Relaxed crystal structures

Cu2PdBr4 (P4/mcc), relaxed in r2SCAN+rVV10:
{"group": "P4/mcc", "cell": {"a": 7.096, "c": 6.653}, "sites": [["Cu", "4f", 0, 0.5, 0.25], ["Pd", "2b", 0, 0, 0], ["Br", "8m", 0.3101, 0.1671, 0]]}

Cu2PdBr4 (C2/m), relaxed in r2SCAN+rVV10:
{"group": "C2/m", "cell": {"a": 7.794, "b": 10.809, "c": 4.069, "beta": 103.18}, "sites": [["Pd", "2a", 0, 0, 0], ["Cu", "4h", 0, 0.347, 0.5], ["Br", "4g", 0, 0.23, 0], ["Br", "4i", 0.2665, 0, 0.4731]]}

Ag2PdBr4 (C2/m), relaxed in r2SCAN+rVV10:
{"group": "C2/m", "cell": {"a": 7.981, "b": 10.842, "c": 4.163, "beta": 91.8}, "sites": [["Pd", "2a", 0, 0, 0], ["Ag", "4f", 0.25, 0.25, 0.5], ["Br", "4g", 0, 0.2263, 0], ["Br", "4i", 0.2613, 0, 0.331]]}

Ag2PdBr4 (P21/c), relaxed in r2SCAN+rVV10:
{"group": "P2_1/c", "cell": {"a": 4.139, "b": 10.55, "c": 7.932, "beta": 95.81}, "sites": [["Ag", "4e", 0.2863, 0.1742, 0.7496], ["Pd", "2a", 0, 0, 0], ["Br", "4e", 0.1473, 0.7253, 0.4965], ["Br", "4e", 0.3177, 0.0255, 0.277]]}

Rb2AuBr4 (P2/m), relaxed in r2SCAN+rVV10:
{"group": "P2/m", "cell": {"a": 8.007, "b": 7.166, "c": 9.142, "beta": 109.91}, "sites": [["Rb", "2m", 0.35, 0, 0.7073], ["Rb", "2n", 0.0728, 0.5, 0.2594], ["Au", "1a", 0, 0, 0], ["Au", "1e", 0.5, 0.5, 0], ["Br", "2m", 0.0926, 0, 0.289], ["Br", "2n", 0.2964, 0.5, 0.6311], ["Br", "4o", 0.2903, 0.257, 0.0278]]}

K2AuBr4 (P2/m), relaxed in r2SCAN+rVV10:
{"group": "P2/m", "cell": {"a": 8.191, "b": 6.971, "c": 8.559, "beta": 108.2}, "sites": [["K", "2m", 0.3445, 0, 0.7079], ["K", "2n", 0.045, 0.5, 0.2539], ["Au", "1a", 0, 0, 0], ["Au", "1e", 0.5, 0.5, 0], ["Br", "2m", 0.0651, 0, 0.3018], ["Br", "2n", 0.2842, 0.5, 0.6167], ["Br", "4o", 0.3004, 0.2546, 0.0473]]}

K2AuBr4 (P4/mmm), relaxed in r2SCAN:
{"group": "P4/mmm", "cell": {"a": 7.537, "c": 4.261}, "sites": [["K", "2e", 0, 0.5, 0.5], ["Au", "1a", 0, 0, 0], ["Br", "4j", 0.2418, 0.2418, 0]]}
